Relaxed structures from a DFT study of CH2CHCCH adsorbed on Al-terminated Al3Ta(110)

They can include metastable forms and reference structures, such as a clean host or a free molecule. Learned potentials proposed many of the starting structures, and made any amorphous part.

A slab (Al66C4H4Ta18), relaxed in rev-vdW-DF2 with the first 48 atoms held:
92
Lattice="10.8783 0 0 -2.7196 12.8247 0 0 0 25" pbc="T T F"
Al 1.36 2.138 6
Al 4.079 2.138 6
Al 6.799 2.138 6
Al 9.518 2.138 6
Al -1.36 6.412 6
Al 1.36 6.412 6
Al 4.079 6.412 6
Al 6.799 6.412 6
Al -1.36 10.687 6
Al 1.36 10.687 6
Al 4.079 10.687 6
Al 6.799 10.687 6
Al 0 0 7.36
Ta 2.72 0 7.36
Al 5.439 0 7.36
Ta 8.159 0 7.36
Ta 0 4.275 7.36
Al 2.72 4.275 7.36
Ta 5.439 4.275 7.36
Al 8.159 4.275 7.36
Al 0 8.55 7.36
Ta 2.72 8.55 7.36
Al 5.439 8.55 7.36
Ta 8.159 8.55 7.36
Al 1.36 2.138 8.72
Al 4.079 2.138 8.72
Al 6.799 2.138 8.72
Al 9.518 2.138 8.72
Al -1.36 6.412 8.72
Al 1.36 6.412 8.72
Al 4.079 6.412 8.72
Al 6.799 6.412 8.72
Al -1.36 10.687 8.72
Al 1.36 10.687 8.72
Al 4.079 10.687 8.72
Al 6.799 10.687 8.72
Ta 0 0 10.079
Al 2.72 0 10.079
Ta 5.439 0 10.079
Al 8.159 0 10.079
Al 0 4.275 10.079
Ta 2.72 4.275 10.079
Al 5.439 4.275 10.079
Ta 8.159 4.275 10.079
Ta 0 8.55 10.079
Al 2.72 8.55 10.079
Ta 5.439 8.55 10.079
Al 8.159 8.55 10.079
Al 1.362 2.139 11.412
Al 4.078 2.142 11.41
Al 6.813 2.139 11.407
Al 9.526 2.137 11.409
Al 1.358 6.414 11.384
Al 6.793 6.404 11.397
Al 9.515 6.408 11.402
Al -1.36 10.696 11.411
Al 1.368 10.687 11.449
Al 6.787 10.689 11.411
Al 4.08 6.408 11.488
Al 4.07 10.681 11.476
Ta 2.722 0.005 12.779
Ta 8.172 0.007 12.767
Ta 0.02 4.279 12.782
Ta 5.472 4.253 12.786
Ta 8.134 8.546 12.769
Al 5.45 0.04 12.906
Ta 2.662 8.539 12.855
Al -0.069 8.584 12.923
Al 0.006 0.004 13.006
Al 2.747 4.303 13.013
Al 8.189 4.259 12.989
Al 5.422 8.521 13.014
Al 1.379 2.139 14.049
Al 9.538 2.136 14.043
Al 1.288 6.407 13.983
Al 6.872 6.382 14.016
Al 9.514 6.417 14.036
Al 6.814 10.684 14.047
Al 4.087 2.139 14.06
Al 6.825 2.134 14.054
Al -1.388 10.694 14.061
Al 1.306 10.815 14.177
Al 4.166 10.854 14.224
Al 4.25 6.277 14.276
C 2.614 9.188 14.886
C 2.312 7.798 15.283
C 2.77 10.399 15.588
H 1.345 7.827 15.839
C 3.427 6.982 15.957
H 3.007 6.196 16.604
H 4.083 7.619 16.576
H 2.703 10.455 16.683

A slab (Al66C4H4Ta18), relaxed in rev-vdW-DF2 with the first 48 atoms held:
92
Lattice="10.8783 0 0 -2.7196 12.8247 0 0 0 25" pbc="T T F"
Al 1.36 2.138 6
Al 4.079 2.138 6
Al 6.799 2.138 6
Al 9.518 2.138 6
Al -1.36 6.412 6
Al 1.36 6.412 6
Al 4.079 6.412 6
Al 6.799 6.412 6
Al -1.36 10.687 6
Al 1.36 10.687 6
Al 4.079 10.687 6
Al 6.799 10.687 6
Al 0 0 7.36
Ta 2.72 0 7.36
Al 5.439 0 7.36
Ta 8.159 0 7.36
Ta 0 4.275 7.36
Al 2.72 4.275 7.36
Ta 5.439 4.275 7.36
Al 8.159 4.275 7.36
Al 0 8.55 7.36
Ta 2.72 8.55 7.36
Al 5.439 8.55 7.36
Ta 8.159 8.55 7.36
Al 1.36 2.138 8.72
Al 4.079 2.138 8.72
Al 6.799 2.138 8.72
Al 9.518 2.138 8.72
Al -1.36 6.412 8.72
Al 1.36 6.412 8.72
Al 4.079 6.412 8.72
Al 6.799 6.412 8.72
Al -1.36 10.687 8.72
Al 1.36 10.687 8.72
Al 4.079 10.687 8.72
Al 6.799 10.687 8.72
Ta 0 0 10.079
Al 2.72 0 10.079
Ta 5.439 0 10.079
Al 8.159 0 10.079
Al 0 4.275 10.079
Ta 2.72 4.275 10.079
Al 5.439 4.275 10.079
Ta 8.159 4.275 10.079
Ta 0 8.55 10.079
Al 2.72 8.55 10.079
Ta 5.439 8.55 10.079
Al 8.159 8.55 10.079
Al 1.361 2.146 11.416
Al 4.075 2.142 11.411
Al 6.804 2.134 11.409
Al 9.521 2.137 11.416
Al -1.356 6.406 11.396
Al 6.797 6.407 11.395
Al -1.357 10.694 11.409
Al 1.369 10.677 11.445
Al 6.789 10.691 11.412
Al 1.362 6.426 11.467
Al 4.08 6.419 11.457
Al 4.072 10.674 11.471
Ta 2.719 8.53 12.741
Ta 2.717 0.011 12.8
Ta 8.163 0.004 12.792
Ta -0.004 4.286 12.799
Ta 5.459 4.259 12.778
Ta 8.15 8.547 12.765
Al 5.447 0.008 12.942
Al -0.014 8.55 12.917
Al 0 0.003 13.008
Al 8.168 4.264 12.984
Al 2.72 4.357 13.009
Al 5.431 8.544 12.995
Al 9.527 2.144 14.05
Al 6.831 6.39 14.017
Al 9.491 6.408 14.026
Al -1.38 10.683 14.05
Al 1.362 2.148 14.052
Al 6.809 2.145 14.052
Al 4.082 2.157 14.052
Al 1.328 10.703 14.134
Al 6.803 10.684 14.053
Al 4.169 6.376 14.218
Al 1.273 6.505 14.242
Al 4.108 10.711 14.187
C 2.517 8.755 14.983
C 2.693 10.062 15.514
C 2.146 7.558 15.798
C 3.387 6.672 16.044
H 3.116 5.72 16.53
H 2.616 10.242 16.601
H 4.123 7.18 16.699
H 1.618 7.83 16.734

A slab (Al66C4H4Ta18), relaxed in rev-vdW-DF2 with the first 48 atoms held:
92
Lattice="10.8783 0 0 -2.7196 12.8247 0 0 0 25" pbc="T T F"
Al 1.36 2.138 6
Al 4.079 2.138 6
Al 6.799 2.138 6
Al 9.518 2.138 6
Al -1.36 6.412 6
Al 1.36 6.412 6
Al 4.079 6.412 6
Al 6.799 6.412 6
Al -1.36 10.687 6
Al 1.36 10.687 6
Al 4.079 10.687 6
Al 6.799 10.687 6
Al 0 0 7.36
Ta 2.72 0 7.36
Al 5.439 0 7.36
Ta 8.159 0 7.36
Ta 0 4.275 7.36
Al 2.72 4.275 7.36
Ta 5.439 4.275 7.36
Al 8.159 4.275 7.36
Al 0 8.55 7.36
Ta 2.72 8.55 7.36
Al 5.439 8.55 7.36
Ta 8.159 8.55 7.36
Al 1.36 2.138 8.72
Al 4.079 2.138 8.72
Al 6.799 2.138 8.72
Al 9.518 2.138 8.72
Al -1.36 6.412 8.72
Al 1.36 6.412 8.72
Al 4.079 6.412 8.72
Al 6.799 6.412 8.72
Al -1.36 10.687 8.72
Al 1.36 10.687 8.72
Al 4.079 10.687 8.72
Al 6.799 10.687 8.72
Ta 0 0 10.079
Al 2.72 0 10.079
Ta 5.439 0 10.079
Al 8.159 0 10.079
Al 0 4.275 10.079
Ta 2.72 4.275 10.079
Al 5.439 4.275 10.079
Ta 8.159 4.275 10.079
Ta 0 8.55 10.079
Al 2.72 8.55 10.079
Ta 5.439 8.55 10.079
Al 8.159 8.55 10.079
Al 1.357 2.144 11.414
Al 4.082 2.135 11.409
Al 6.807 2.13 11.408
Al 9.522 2.139 11.416
Al -1.348 6.41 11.403
Al 1.372 6.426 11.447
Al 6.805 6.401 11.398
Al -1.364 10.698 11.406
Al 4.073 10.684 11.396
Al 6.788 10.684 11.414
Al 4.084 6.411 11.464
Al 1.359 10.684 11.455
Ta 2.709 0.024 12.787
Ta 0.022 4.304 12.799
Ta 5.475 4.253 12.75
Ta 8.151 8.542 12.757
Ta 5.428 12.818 12.789
Ta 2.76 8.547 12.875
Al -0.029 8.591 12.921
Al 10.867 0.012 13.009
Al 2.741 4.297 12.951
Al 8.188 4.263 12.989
Al 5.478 8.489 13.015
Al 2.707 12.818 12.996
Al 6.81 2.141 14.045
Al 4.096 2.158 14.05
Al 6.854 6.374 14.027
Al 9.507 6.433 14.033
Al -1.427 10.682 14.041
Al 4.143 10.676 14.009
Al 9.53 2.148 14.054
Al 1.366 2.152 14.058
Al 6.8 10.668 14.052
Al 4.2 6.248 14.208
Al 1.285 6.485 14.201
Al 1.175 10.768 14.152
C 2.477 8.192 15.024
C 2.497 9.634 15.072
H 3.089 9.989 15.946
C 3.289 6.072 16.004
C 2.305 7.22 16.026
H 2.883 5.081 16.262
H 4.096 6.287 16.735
H 1.865 7.543 16.981

A slab (Al66C4H4Ta18), relaxed in rev-vdW-DF2 with the first 48 atoms held:
92
Lattice="10.8783 0 0 -2.7196 12.8247 0 0 0 25" pbc="T T F"
Al 1.36 2.138 6
Al 4.079 2.138 6
Al 6.799 2.138 6
Al 9.518 2.138 6
Al -1.36 6.412 6
Al 1.36 6.412 6
Al 4.079 6.412 6
Al 6.799 6.412 6
Al -1.36 10.687 6
Al 1.36 10.687 6
Al 4.079 10.687 6
Al 6.799 10.687 6
Al 0 0 7.36
Ta 2.72 0 7.36
Al 5.439 0 7.36
Ta 8.159 0 7.36
Ta 0 4.275 7.36
Al 2.72 4.275 7.36
Ta 5.439 4.275 7.36
Al 8.159 4.275 7.36
Al 0 8.55 7.36
Ta 2.72 8.55 7.36
Al 5.439 8.55 7.36
Ta 8.159 8.55 7.36
Al 1.36 2.138 8.72
Al 4.079 2.138 8.72
Al 6.799 2.138 8.72
Al 9.518 2.138 8.72
Al -1.36 6.412 8.72
Al 1.36 6.412 8.72
Al 4.079 6.412 8.72
Al 6.799 6.412 8.72
Al -1.36 10.687 8.72
Al 1.36 10.687 8.72
Al 4.079 10.687 8.72
Al 6.799 10.687 8.72
Ta 0 0 10.079
Al 2.72 0 10.079
Ta 5.439 0 10.079
Al 8.159 0 10.079
Al 0 4.275 10.079
Ta 2.72 4.275 10.079
Al 5.439 4.275 10.079
Ta 8.159 4.275 10.079
Ta 0 8.55 10.079
Al 2.72 8.55 10.079
Ta 5.439 8.55 10.079
Al 8.159 8.55 10.079
Al 1.372 2.137 11.41
Al 6.795 2.14 11.381
Al 9.522 2.135 11.413
Al -1.359 6.42 11.414
Al 1.365 6.421 11.398
Al 6.797 6.401 11.396
Al -1.362 10.686 11.412
Al 1.354 10.689 11.41
Al 4.077 10.688 11.409
Al 6.802 10.685 11.408
Al 4.085 2.149 11.47
Al 4.079 6.404 11.485
Ta 0.021 4.291 12.767
Ta 8.149 8.543 12.791
Ta 2.703 8.566 12.754
Ta -0.005 12.821 12.781
Ta 5.437 12.813 12.78
Ta 5.473 4.262 12.922
Al 5.429 8.548 12.948
Al 2.725 4.281 13.011
Al 8.219 4.282 12.972
Al -0.011 8.562 12.994
Al 2.713 12.81 12.97
Al 8.157 12.819 13.001
Al 1.327 2.146 14.044
Al 6.945 2.094 13.974
Al 1.348 6.437 14.018
Al 6.855 6.391 14.025
Al -1.36 10.692 14.049
Al 6.793 10.684 14.049
Al 9.565 2.145 14.053
Al -1.331 6.419 14.057
Al 1.354 10.681 14.051
Al 4.068 10.668 14.054
Al 3.947 2.05 14.181
Al 4.03 6.595 14.259
C 5.436 3.034 15.052
C 5.259 4.46 15.188
H 6.118 2.604 15.831
C 4.715 6.673 16.164
C 5.051 5.226 16.287
H 5.537 7.377 16.388
H 3.885 6.962 16.834
H 4.975 4.72 17.262

A slab (Al66C4H4Ta18), relaxed in rev-vdW-DF2 with the first 48 atoms held:
92
Lattice="10.8783 0 0 -2.7196 12.8247 0 0 0 25" pbc="T T F"
Al 1.36 2.138 6
Al 4.079 2.138 6
Al 6.799 2.138 6
Al 9.518 2.138 6
Al -1.36 6.412 6
Al 1.36 6.412 6
Al 4.079 6.412 6
Al 6.799 6.412 6
Al -1.36 10.687 6
Al 1.36 10.687 6
Al 4.079 10.687 6
Al 6.799 10.687 6
Al 0 0 7.36
Ta 2.72 0 7.36
Al 5.439 0 7.36
Ta 8.159 0 7.36
Ta 0 4.275 7.36
Al 2.72 4.275 7.36
Ta 5.439 4.275 7.36
Al 8.159 4.275 7.36
Al 0 8.55 7.36
Ta 2.72 8.55 7.36
Al 5.439 8.55 7.36
Ta 8.159 8.55 7.36
Al 1.36 2.138 8.72
Al 4.079 2.138 8.72
Al 6.799 2.138 8.72
Al 9.518 2.138 8.72
Al -1.36 6.412 8.72
Al 1.36 6.412 8.72
Al 4.079 6.412 8.72
Al 6.799 6.412 8.72
Al -1.36 10.687 8.72
Al 1.36 10.687 8.72
Al 4.079 10.687 8.72
Al 6.799 10.687 8.72
Ta 0 0 10.079
Al 2.72 0 10.079
Ta 5.439 0 10.079
Al 8.159 0 10.079
Al 0 4.275 10.079
Ta 2.72 4.275 10.079
Al 5.439 4.275 10.079
Ta 8.159 4.275 10.079
Ta 0 8.55 10.079
Al 2.72 8.55 10.079
Ta 5.439 8.55 10.079
Al 8.159 8.55 10.079
Al 1.369 2.132 11.431
Al 4.07 2.131 11.432
Al 6.792 2.138 11.418
Al 9.526 2.139 11.42
Al 1.359 6.412 11.405
Al 4.084 6.411 11.407
Al 6.799 6.408 11.409
Al 9.515 6.41 11.407
Al 4.073 10.683 11.41
Al 6.805 10.684 11.409
Al -1.349 10.702 11.472
Al 1.348 10.701 11.472
Ta 2.718 0.028 12.775
Ta 8.159 0.003 12.782
Ta -0.001 4.288 12.794
Ta 5.441 4.271 12.784
Ta 2.728 8.525 12.788
Ta 8.151 8.537 12.778
Al 2.722 4.298 12.913
Al -0.003 8.528 12.915
Al 8.157 4.263 13
Al 5.442 8.539 12.995
Al -2.713 12.808 13.01
Al 2.712 12.798 13.004
Al 6.799 6.406 14.041
Al 9.505 6.408 14.049
Al 4.106 10.668 14.05
Al 6.775 10.671 14.047
Al 4.05 2.148 14.111
Al 6.795 2.14 14.059
Al 9.523 2.143 14.061
Al 1.383 2.162 14.105
Al 1.362 6.41 14.057
Al 4.091 6.407 14.05
Al -1.416 10.609 14.176
Al 1.422 10.6 14.176
C 0.009 12.612 15.133
C 0.005 11.175 15.457
C 2.715 2.22 15.819
C 2.746 0.75 16.109
H 1.843 2.766 16.249
H 3.545 2.812 16.266
H 0.006 10.88 16.523
H 2.768 0.428 17.163
